Relaxed surfaces of V4Ru6CrTe (I4/mmm)

Miller indices refer to the conventional cell with roughly a = 4.1 Å, c = 43.4 Å. A slab's termination, or an adsorbate's site, needn't be the most stable one. Unless it was free, the lattice is the bulk crystal's, which may come from another functional.

A (001) slab (4 Cr, 24 Ru, 4 Te and 16 V atoms), relaxed in RPBE:
48
Lattice="4.1978 0 0 0 4.1978 0 0 0 54.612" pbc="T T F"
Te 2.099 2.099 5.712
Ru 2.099 0 7.554
Ru 0 2.099 7.554
Cr 0 0 8.882
V 2.099 2.099 8.908
Ru 2.099 0 10.587
Ru 0 2.099 10.587
V 0 0 12.016
V 2.099 2.099 12.029
Ru 2.099 0 13.625
Ru 0 2.099 13.625
V 0 0 15.153
V 2.099 2.099 15.153
Ru 2.099 0 16.68
Ru 0 2.099 16.68
V 0 0 18.289
V 2.099 2.099 18.277
Ru 2.099 0 19.719
Ru 0 2.099 19.719
Cr 0 0 21.422
V 2.099 2.099 21.398
Ru 2.099 0 22.751
Ru 0 2.099 22.751
Te 2.099 2.099 24.593
Te 0 0 30.019
Ru 2.099 0 31.861
Ru 0 2.099 31.861
V 0 0 33.214
Cr 2.099 2.099 33.19
Ru 2.099 0 34.893
Ru 0 2.099 34.893
V 0 0 36.335
V 2.099 2.099 36.323
Ru 2.099 0 37.932
Ru 0 2.099 37.932
V 0 0 39.459
V 2.099 2.099 39.459
Ru 2.099 0 40.987
Ru 0 2.099 40.987
V 0 0 42.583
V 2.099 2.099 42.596
Ru 2.099 0 44.025
Ru 0 2.099 44.025
V 0 0 45.704
Cr 2.099 2.099 45.73
Ru 2.099 0 47.058
Ru 0 2.099 47.058
Te 0 0 48.901

A (001) slab with H added as an adsorbate (8 Cr, 1 H, 48 Ru, 8 Te and 32 V atoms, net moment 0.5 μB), relaxed in RPBE with the first 86 atoms held:
97
Lattice="4.1978 4.1978 0 -4.1978 4.1978 0 0 0 54.612" pbc="T T F"
Te -2.099 2.099 4.462
Te 2.099 2.099 4.462
Ru 0 2.099 6.304
Ru -2.099 4.198 6.304
Ru 2.099 4.198 6.304
Ru 0 6.297 6.304
Cr 0 0 7.632
Cr 0 4.198 7.632
V -2.099 2.099 7.658
V 2.099 2.099 7.658
Ru 0 2.099 9.337
Ru -2.099 4.198 9.337
Ru 2.099 4.198 9.337
Ru 0 6.297 9.337
V 0 0 10.766
V -2.099 2.099 10.779
V 2.099 2.099 10.779
V 0 4.198 10.766
Ru 0 2.099 12.375
Ru -2.099 4.198 12.375
Ru 2.099 4.198 12.375
Ru 0 6.297 12.375
V 0 0 13.903
V -2.099 2.099 13.903
V 2.099 2.099 13.903
V 0 4.198 13.903
Ru 0 2.099 15.43
Ru -2.099 4.198 15.43
Ru 2.099 4.198 15.43
Ru 0 6.297 15.43
V 0 0 17.039
V -2.099 2.099 17.027
V 2.099 2.099 17.027
V 0 4.198 17.039
Ru 0 2.099 18.469
Ru -2.099 4.198 18.469
Ru 2.099 4.198 18.469
Ru 0 6.297 18.469
V -2.099 2.099 20.148
V 2.099 2.099 20.148
Cr 0 0 20.172
Cr 0 4.198 20.172
Ru 0 2.099 21.501
Ru -2.099 4.198 21.501
Ru 2.099 4.198 21.501
Ru 0 6.297 21.501
Te -2.099 2.099 23.343
Te 2.099 2.099 23.343
Te 0 0 28.769
Te 0 4.198 28.769
Ru 0 2.099 30.611
Ru -2.099 4.198 30.611
Ru 2.099 4.198 30.611
Ru 0 6.297 30.611
Cr -2.099 2.099 31.94
Cr 2.099 2.099 31.94
V 0 0 31.964
V 0 4.198 31.964
Ru 0 2.099 33.643
Ru -2.099 4.198 33.643
Ru 2.099 4.198 33.643
Ru 0 6.297 33.643
V 0 0 35.085
V -2.099 2.099 35.073
V 2.099 2.099 35.073
V 0 4.198 35.085
Ru 0 2.099 36.682
Ru -2.099 4.198 36.682
Ru 2.099 4.198 36.682
Ru 0 6.297 36.682
V 0 0 38.209
V -2.099 2.099 38.209
V 2.099 2.099 38.209
V 0 4.198 38.209
Ru 0 2.099 39.737
Ru -2.099 4.198 39.737
Ru 2.099 4.198 39.737
Ru 0 6.297 39.737
V 0 0 41.333
V -2.099 2.099 41.346
V 2.099 2.099 41.346
V 0 4.198 41.333
Ru 0 2.099 42.775
Ru -2.099 4.198 42.775
Ru 2.099 4.198 42.775
Ru 0 6.297 42.775
Cr -2.094 6.292 44.403
V -0.012 0.012 44.467
Cr -2.101 2.101 44.478
V 0.007 4.191 44.466
Ru -2.098 4.198 45.848
Ru -0.001 6.296 45.848
Ru 0.016 2.094 45.901
Ru 2.104 4.182 45.901
H 1.899 2.299 46.257
Te -4.18 4.18 47.705
Te -0.037 4.235 47.703

A (001) slab with H added as an adsorbate (8 Cr, 1 H, 48 Ru, 8 Te and 32 V atoms, net moment 0.5 μB), relaxed in RPBE with the first 86 atoms held:
97
Lattice="4.1978 4.1978 0 -4.1978 4.1978 0 0 0 54.612" pbc="T T F"
Te -2.099 2.099 4.462
Te 2.099 2.099 4.462
Ru 0 2.099 6.304
Ru -2.099 4.198 6.304
Ru 2.099 4.198 6.304
Ru 0 6.297 6.304
Cr 0 0 7.632
Cr 0 4.198 7.632
V -2.099 2.099 7.658
V 2.099 2.099 7.658
Ru 0 2.099 9.337
Ru -2.099 4.198 9.337
Ru 2.099 4.198 9.337
Ru 0 6.297 9.337
V 0 0 10.766
V -2.099 2.099 10.779
V 2.099 2.099 10.779
V 0 4.198 10.766
Ru 0 2.099 12.375
Ru -2.099 4.198 12.375
Ru 2.099 4.198 12.375
Ru 0 6.297 12.375
V 0 0 13.903
V -2.099 2.099 13.903
V 2.099 2.099 13.903
V 0 4.198 13.903
Ru 0 2.099 15.43
Ru -2.099 4.198 15.43
Ru 2.099 4.198 15.43
Ru 0 6.297 15.43
V 0 0 17.039
V -2.099 2.099 17.027
V 2.099 2.099 17.027
V 0 4.198 17.039
Ru 0 2.099 18.469
Ru -2.099 4.198 18.469
Ru 2.099 4.198 18.469
Ru 0 6.297 18.469
V -2.099 2.099 20.148
V 2.099 2.099 20.148
Cr 0 0 20.172
Cr 0 4.198 20.172
Ru 0 2.099 21.501
Ru -2.099 4.198 21.501
Ru 2.099 4.198 21.501
Ru 0 6.297 21.501
Te -2.099 2.099 23.343
Te 2.099 2.099 23.343
Te 0 0 28.769
Te 0 4.198 28.769
Ru 0 2.099 30.611
Ru -2.099 4.198 30.611
Ru 2.099 4.198 30.611
Ru 0 6.297 30.611
Cr -2.099 2.099 31.94
Cr 2.099 2.099 31.94
V 0 0 31.964
V 0 4.198 31.964
Ru 0 2.099 33.643
Ru -2.099 4.198 33.643
Ru 2.099 4.198 33.643
Ru 0 6.297 33.643
V 0 0 35.085
V -2.099 2.099 35.073
V 2.099 2.099 35.073
V 0 4.198 35.085
Ru 0 2.099 36.682
Ru -2.099 4.198 36.682
Ru 2.099 4.198 36.682
Ru 0 6.297 36.682
V 0 0 38.209
V -2.099 2.099 38.209
V 2.099 2.099 38.209
V 0 4.198 38.209
Ru 0 2.099 39.737
Ru -2.099 4.198 39.737
Ru 2.099 4.198 39.737
Ru 0 6.297 39.737
V 0 0 41.333
V -2.099 2.099 41.346
V 2.099 2.099 41.346
V 0 4.198 41.333
Ru 0 2.099 42.775
Ru -2.099 4.198 42.775
Ru 2.099 4.198 42.775
Ru 0 6.297 42.775
Cr 2.099 2.099 44.389
V 0 0 44.468
Cr -2.099 2.099 44.492
V 0 4.198 44.468
Ru 0.017 2.099 45.878
Ru -2.099 4.214 45.878
Ru 2.099 4.181 45.878
Ru -0.017 6.297 45.878
H 2.099 2.099 46.228
Te 0 0 47.708
Te 0 4.198 47.708

A (001) slab with O2H added as an adsorbate (8 Cr, 1 H, 2 O, 48 Ru, 8 Te and 32 V atoms, net moment 0.6 μB), relaxed in RPBE with the first 86 atoms held:
99
Lattice="4.1978 4.1978 0 -4.1978 4.1978 0 0 0 54.612" pbc="T T F"
Te -2.099 2.099 4.462
Te 2.099 2.099 4.462
Ru 0 2.099 6.304
Ru -2.099 4.198 6.304
Ru 2.099 4.198 6.304
Ru 0 6.297 6.304
Cr 0 0 7.632
Cr 0 4.198 7.632
V -2.099 2.099 7.658
V 2.099 2.099 7.658
Ru 0 2.099 9.337
Ru -2.099 4.198 9.337
Ru 2.099 4.198 9.337
Ru 0 6.297 9.337
V 0 0 10.766
V -2.099 2.099 10.779
V 2.099 2.099 10.779
V 0 4.198 10.766
Ru 0 2.099 12.375
Ru -2.099 4.198 12.375
Ru 2.099 4.198 12.375
Ru 0 6.297 12.375
V 0 0 13.903
V -2.099 2.099 13.903
V 2.099 2.099 13.903
V 0 4.198 13.903
Ru 0 2.099 15.43
Ru -2.099 4.198 15.43
Ru 2.099 4.198 15.43
Ru 0 6.297 15.43
V 0 0 17.039
V -2.099 2.099 17.027
V 2.099 2.099 17.027
V 0 4.198 17.039
Ru 0 2.099 18.469
Ru -2.099 4.198 18.469
Ru 2.099 4.198 18.469
Ru 0 6.297 18.469
V -2.099 2.099 20.148
V 2.099 2.099 20.148
Cr 0 0 20.172
Cr 0 4.198 20.172
Ru 0 2.099 21.501
Ru -2.099 4.198 21.501
Ru 2.099 4.198 21.501
Ru 0 6.297 21.501
Te -2.099 2.099 23.343
Te 2.099 2.099 23.343
Te 0 0 28.769
Te 0 4.198 28.769
Ru 0 2.099 30.611
Ru -2.099 4.198 30.611
Ru 2.099 4.198 30.611
Ru 0 6.297 30.611
Cr -2.099 2.099 31.94
Cr 2.099 2.099 31.94
V 0 0 31.964
V 0 4.198 31.964
Ru 0 2.099 33.643
Ru -2.099 4.198 33.643
Ru 2.099 4.198 33.643
Ru 0 6.297 33.643
V 0 0 35.085
V -2.099 2.099 35.073
V 2.099 2.099 35.073
V 0 4.198 35.085
Ru 0 2.099 36.682
Ru -2.099 4.198 36.682
Ru 2.099 4.198 36.682
Ru 0 6.297 36.682
V 0 0 38.209
V -2.099 2.099 38.209
V 2.099 2.099 38.209
V 0 4.198 38.209
Ru 0 2.099 39.737
Ru -2.099 4.198 39.737
Ru 2.099 4.198 39.737
Ru 0 6.297 39.737
V 0 0 41.333
V -2.099 2.099 41.346
V 2.099 2.099 41.346
V 0 4.198 41.333
Ru 0 2.099 42.775
Ru -2.099 4.198 42.775
Ru 2.099 4.198 42.775
Ru 0 6.297 42.775
V -4.194 4.197 44.434
V -0.003 4.198 44.437
Cr -2.101 2.102 44.483
Cr -2.097 6.293 44.481
Ru 0.001 2.074 45.841
Ru -2.125 4.198 45.85
Ru 2.121 4.197 45.837
Ru 0 6.319 45.85
Te 0.007 4.196 47.535
Te 4.189 4.201 47.669
O 0.146 4.141 49.719
O -0.548 5.251 50.328
H -1.386 4.828 50.607
